Relaxed structures from a DFT study of Si on Hf's site in HfSiO4 (I41/amd)

They can include metastable forms, forms that only their symmetry keeps from distorting, and reference structures, such as a clean host or a free molecule. Many lattices were held, and may come from another functional. Learned potentials proposed many of the starting structures, and made any amorphous part.

A supercell with the defect (15 Hf, 64 O and 17 Si atoms, charge -1, net moment 1 μB), relaxed in HSE06:
96
Lattice="-6.5812 -6.5812 -5.9708 -6.5812 6.5812 5.9708 -6.5812 6.5812 -5.9708" pbc="T T T"
O -13.118 0.361 -10.677
Si -13.168 1.642 -9.713
O -14.381 1.609 -8.603
O -11.959 1.616 -8.592
Hf -9.893 1.644 -8.212
O -9.88 -2.845 -7.806
O -9.858 -0.428 -7.794
O -16.447 3.725 -7.794
O -9.857 3.714 -7.799
O -13.161 3.727 -7.137
Si -9.865 -1.645 -6.72
Hf -13.16 1.642 -6.744
Si -16.448 4.935 -6.716
Si -9.859 4.931 -6.721
O -11.077 1.646 -6.311
O -8.657 1.661 -6.296
O -11.083 -1.654 -5.648
O -8.667 -1.634 -5.63
O -17.658 4.942 -5.634
O -15.235 4.935 -5.641
O -11.07 4.928 -5.64
O -8.645 4.95 -5.641
Hf -6.57 -1.73 -5.26
Si -9.872 1.647 -5.232
Hf -13.158 4.942 -5.22
Hf -6.568 4.963 -5.177
O -13.113 0.433 -4.841
O -6.561 0.429 -4.832
O -13.109 2.863 -4.816
O -6.561 2.856 -4.803
O -13.208 7.022 -4.793
O -6.56 -3.612 -4.604
O -16.471 7.003 -4.154
O -9.88 0.44 -4.145
O -9.889 2.851 -4.138
O -9.897 7.016 -4.125
Si -13.216 1.64 -3.765
Hf -9.845 -1.665 -3.741
Si -6.539 1.625 -3.742
Hf -16.443 4.91 -3.726
Hf -9.879 4.954 -3.733
Si -13.185 8.242 -3.724
O -7.812 -1.589 -3.288
O -5.351 -1.592 -3.289
O -14.364 4.921 -3.324
O -7.802 4.894 -3.301
O -5.363 4.893 -3.298
O -11.947 4.963 -3.337
O -14.467 1.602 -2.804
O -7.778 1.633 -2.672
O -14.398 8.268 -2.651
O -11.963 8.264 -2.658
O -12.003 1.578 -2.619
O -5.363 1.634 -2.628
Hf -9.798 1.637 -2.282
Si -6.58 -1.634 -2.242
Hf -3.238 1.639 -2.18
Si -6.583 4.916 -2.233
Si -13.15 4.951 -2.228
Hf -9.867 8.224 -2.239
O -3.305 -0.452 -1.834
O -9.879 -0.432 -1.829
O -9.89 3.7 -1.817
O -9.865 6.131 -1.825
O -6.581 6.13 -1.16
O -13.177 6.218 -1.212
O -6.59 -0.435 -1.137
O -6.596 3.712 -1.15
O -13.087 3.786 -1.134
O -13.169 10.372 -1.142
Si -12.718 1.345 -1.02
Hf -6.581 1.639 -0.736
Si -9.868 4.922 -0.742
Hf -13.16 8.236 -0.741
O -11.119 1.532 -0.393
O -8.709 1.648 -0.353
O -2.19 1.611 -0.381
O -11.074 8.236 -0.353
O -4.597 1.653 -0.262
O -8.652 8.224 -0.316
O -11.065 4.949 0.343
O -8.65 4.921 0.331
Si -9.912 1.622 0.738
Si -3.313 1.639 0.739
Hf -6.577 4.936 0.739
Si -9.878 8.225 0.752
O -6.629 2.87 1.168
O -9.937 2.849 1.79
O -3.289 2.849 1.839
O -9.909 6.998 1.802
O -9.899 9.452 1.804
Hf -9.891 4.957 2.239
O -5.352 4.93 2.636
O -7.782 4.993 2.67
Si -6.55 4.964 3.72
O -6.423 6.227 4.78

A supercell with the defect (15 Hf, 64 O and 17 Si atoms, charge -1, net moment 1 μB), relaxed in PBEsol:
96
Lattice="-6.5812 -6.5812 -5.9708 -6.5812 6.5812 5.9708 -6.5812 6.5812 -5.9708" pbc="T T T"
O -13.132 0.345 -10.66
Si -13.17 1.643 -9.715
O -14.386 1.622 -8.599
O -11.955 1.624 -8.59
Hf -9.895 1.643 -8.219
O -9.879 -2.853 -7.813
O -9.856 -0.425 -7.807
O -16.446 3.72 -7.805
O -9.856 3.711 -7.811
O -13.16 3.725 -7.135
Si -9.862 -1.646 -6.722
Hf -13.162 1.642 -6.749
Si -16.448 4.936 -6.719
Si -9.86 4.931 -6.723
O -11.084 1.644 -6.32
O -8.654 1.655 -6.311
O -11.085 -1.652 -5.642
O -8.656 -1.641 -5.629
O -17.659 4.933 -5.627
O -15.23 4.938 -5.634
O -11.079 4.928 -5.637
O -8.644 4.947 -5.635
Hf -6.569 -1.713 -5.246
Si -9.872 1.645 -5.234
Hf -13.157 4.94 -5.224
Hf -6.568 4.973 -5.196
O -13.126 0.427 -4.853
O -6.568 0.426 -4.841
O -13.127 2.865 -4.838
O -6.567 2.861 -4.823
O -13.199 7.012 -4.805
O -6.559 -3.612 -4.626
O -16.486 7.003 -4.154
O -9.881 0.432 -4.143
O -9.887 2.856 -4.138
O -9.891 7.011 -4.126
Si -13.204 1.641 -3.774
Hf -9.852 -1.661 -3.742
Si -6.548 1.632 -3.744
Hf -16.445 4.917 -3.729
Hf -9.872 4.948 -3.736
Si -13.181 8.234 -3.725
O -7.812 -1.585 -3.305
O -5.347 -1.584 -3.305
O -14.367 4.905 -3.326
O -11.941 4.944 -3.343
O -7.808 4.883 -3.31
O -5.354 4.882 -3.308
O -14.42 1.609 -2.735
O -7.785 1.637 -2.661
O -11.981 1.605 -2.64
O -5.359 1.638 -2.629
O -11.958 8.248 -2.646
O -14.399 8.25 -2.644
Hf -9.823 1.639 -2.272
Si -6.579 -1.631 -2.246
Hf -3.249 1.64 -2.188
Si -13.145 4.91 -2.226
Si -6.581 4.914 -2.239
Hf -9.866 8.224 -2.243
O -9.88 -0.428 -1.839
O -3.304 -0.446 -1.843
O -9.888 3.704 -1.831
O -9.864 6.141 -1.835
O -6.58 6.135 -1.159
O -13.173 6.171 -1.184
O -6.59 -0.429 -1.134
O -13.071 3.71 -1.135
O -6.593 3.708 -1.141
O -13.168 10.365 -1.146
Si -12.824 1.468 -1.042
Hf -6.589 1.64 -0.739
Si -9.868 4.926 -0.746
Hf -13.162 8.232 -0.747
O -11.138 1.575 -0.414
O -8.708 1.647 -0.356
O -2.152 1.617 -0.39
O -11.082 8.233 -0.354
O -4.578 1.65 -0.292
O -8.65 8.223 -0.331
O -8.646 4.921 0.337
O -11.07 4.954 0.348
Si -9.935 1.63 0.726
Si -3.296 1.639 0.731
Hf -6.576 4.933 0.74
Si -9.875 8.225 0.751
O -6.62 2.868 1.16
O -9.935 2.856 1.801
O -3.29 2.853 1.84
O -9.887 7 1.82
O -9.879 9.45 1.821
Hf -9.881 4.95 2.237
O -5.352 4.94 2.628
O -7.787 4.992 2.656
Si -6.554 4.987 3.727
O -6.448 6.249 4.795

A supercell with the defect (15 Hf, 64 O and 17 Si atoms, charge -1, net moment 1 μB), relaxed in RPBE:
96
Lattice="-6.5812 -6.5812 -5.9708 -6.5812 6.5812 5.9708 -6.5812 6.5812 -5.9708" pbc="T T T"
O -13.144 0.335 -10.644
Si -13.174 1.64 -9.721
O -14.392 1.627 -8.61
O -11.954 1.627 -8.604
Hf -9.898 1.643 -8.223
O -9.878 -2.856 -7.802
O -9.856 -0.422 -7.8
O -16.445 3.717 -7.796
O -9.855 3.708 -7.802
O -13.162 3.722 -7.146
Hf -13.163 1.642 -6.754
Si -9.863 -1.645 -6.723
Si -16.449 4.937 -6.719
Si -9.861 4.93 -6.723
O -11.088 1.645 -6.312
O -8.65 1.652 -6.302
O -11.088 -1.649 -5.651
O -8.651 -1.644 -5.641
O -17.663 4.929 -5.637
O -15.226 4.94 -5.644
O -11.084 4.926 -5.648
O -8.642 4.946 -5.645
Hf -6.569 -1.719 -5.245
Si -9.872 1.645 -5.235
Hf -13.157 4.941 -5.224
Hf -6.569 4.977 -5.202
O -13.128 0.424 -4.841
O -6.566 0.419 -4.831
O -13.129 2.869 -4.831
O -6.566 2.862 -4.817
O -13.2 7.008 -4.795
O -6.565 -3.619 -4.633
O -9.883 0.428 -4.153
O -16.493 7.001 -4.169
O -9.887 2.86 -4.149
O -9.889 7.008 -4.137
Si -13.199 1.644 -3.776
Hf -9.854 -1.661 -3.742
Si -6.544 1.632 -3.746
Hf -16.446 4.919 -3.731
Hf -9.869 4.947 -3.738
Si -13.182 8.232 -3.724
O -7.815 -1.583 -3.297
O -5.345 -1.587 -3.298
O -14.37 4.895 -3.314
O -11.937 4.94 -3.333
O -7.812 4.872 -3.299
O -5.349 4.877 -3.298
O -14.4 1.619 -2.719
O -11.974 1.619 -2.652
O -7.785 1.637 -2.671
O -14.403 8.245 -2.653
O -11.956 8.244 -2.654
O -5.35 1.638 -2.64
Hf -9.823 1.641 -2.27
Si -6.579 -1.631 -2.246
Hf -3.243 1.641 -2.182
Si -13.143 4.892 -2.226
Si -6.58 4.912 -2.24
Hf -9.867 8.224 -2.243
O -9.881 -0.423 -1.828
O -3.305 -0.441 -1.831
O -9.889 3.702 -1.822
O -9.862 6.146 -1.826
O -13.068 3.672 -1.155
O -6.582 6.138 -1.171
O -13.173 6.153 -1.189
O -13.169 10.362 -1.158
O -6.589 -0.425 -1.145
Si -12.842 1.51 -1.067
O -6.59 3.704 -1.149
Hf -6.587 1.64 -0.74
Si -9.867 4.927 -0.747
Hf -13.162 8.229 -0.746
O -11.155 1.594 -0.406
O -2.133 1.624 -0.377
O -8.707 1.647 -0.347
O -4.574 1.649 -0.284
O -11.085 8.23 -0.341
O -8.646 8.223 -0.322
O -8.642 4.92 0.327
O -11.075 4.955 0.336
Si -9.946 1.634 0.72
Si -3.287 1.64 0.73
Hf -6.576 4.932 0.742
Si -9.872 8.225 0.752
O -6.621 2.871 1.172
O -9.937 2.861 1.789
O -3.291 2.857 1.83
O -9.874 6.998 1.814
O -9.87 9.451 1.814
Hf -9.878 4.949 2.237
O -5.35 4.941 2.639
O -7.791 4.996 2.667
Si -6.556 4.997 3.732
O -6.457 6.266 4.784

A supercell with the defect (15 Hf, 64 O and 17 Si atoms, charge -1, net moment 1 μB), relaxed in r2SCAN:
96
Lattice="-6.5812 -6.5812 -5.9708 -6.5812 6.5812 5.9708 -6.5812 6.5812 -5.9708" pbc="T T T"
O -13.12 0.359 -10.679
Si -13.173 1.642 -9.716
O -14.387 1.608 -8.605
O -11.958 1.616 -8.598
Hf -9.896 1.644 -8.214
O -9.88 -2.847 -7.805
O -9.856 -0.424 -7.794
O -16.444 3.722 -7.794
O -9.855 3.713 -7.8
O -13.162 3.725 -7.141
Si -9.861 -1.644 -6.72
Hf -13.161 1.642 -6.745
Si -16.445 4.936 -6.716
Si -9.855 4.933 -6.722
O -11.081 1.647 -6.314
O -8.655 1.661 -6.296
O -11.084 -1.653 -5.649
O -8.66 -1.632 -5.631
O -17.658 4.942 -5.635
O -15.229 4.935 -5.64
O -11.072 4.93 -5.643
O -8.639 4.951 -5.642
Hf -6.569 -1.721 -5.257
Si -9.875 1.649 -5.234
Hf -13.155 4.94 -5.22
Hf -6.566 4.961 -5.182
O -13.11 0.429 -4.84
O -6.562 0.425 -4.832
O -13.104 2.865 -4.818
O -6.561 2.858 -4.804
O -13.209 7.016 -4.792
O -6.565 -3.609 -4.606
O -16.472 7 -4.155
O -9.886 0.438 -4.148
O -9.892 2.856 -4.142
O -9.896 7.014 -4.128
Si -13.211 1.641 -3.765
Hf -9.846 -1.662 -3.741
Si -6.54 1.625 -3.742
Hf -16.441 4.912 -3.726
Hf -9.876 4.954 -3.734
Si -13.187 8.24 -3.724
O -7.814 -1.581 -3.289
O -5.348 -1.589 -3.291
O -14.365 4.912 -3.32
O -7.805 4.891 -3.301
O -5.358 4.892 -3.298
O -11.941 4.958 -3.335
O -14.469 1.606 -2.807
O -7.782 1.633 -2.673
O -14.402 8.265 -2.651
O -11.961 8.261 -2.659
O -11.999 1.581 -2.619
O -5.36 1.635 -2.629
Hf -9.807 1.638 -2.281
Si -6.579 -1.63 -2.243
Hf -3.244 1.641 -2.183
Si -13.145 4.936 -2.225
Si -6.581 4.915 -2.234
Hf -9.869 8.223 -2.24
O -9.879 -0.428 -1.828
O -3.304 -0.447 -1.834
O -9.891 3.697 -1.817
O -9.864 6.134 -1.824
O -6.596 3.708 -1.15
O -6.581 6.133 -1.162
O -13.176 6.207 -1.208
O -6.589 -0.431 -1.137
O -13.077 3.764 -1.132
O -13.169 10.366 -1.145
Si -12.732 1.361 -1.012
Hf -6.586 1.639 -0.736
Si -9.867 4.921 -0.742
Hf -13.162 8.235 -0.744
O -11.125 1.538 -0.39
O -8.707 1.648 -0.351
O -2.18 1.615 -0.381
O -11.08 8.235 -0.353
O -4.597 1.655 -0.265
O -8.65 8.224 -0.313
O -11.067 4.95 0.343
O -8.645 4.921 0.331
Si -9.915 1.623 0.737
Si -3.311 1.642 0.737
Hf -6.575 4.937 0.74
Si -9.882 8.225 0.753
O -6.631 2.873 1.17
O -9.936 2.854 1.79
O -3.29 2.854 1.838
O -9.913 6.996 1.803
O -9.905 9.455 1.805
Hf -9.888 4.956 2.239
O -5.349 4.931 2.638
O -7.785 4.995 2.671
Si -6.551 4.967 3.723
O -6.426 6.23 4.785
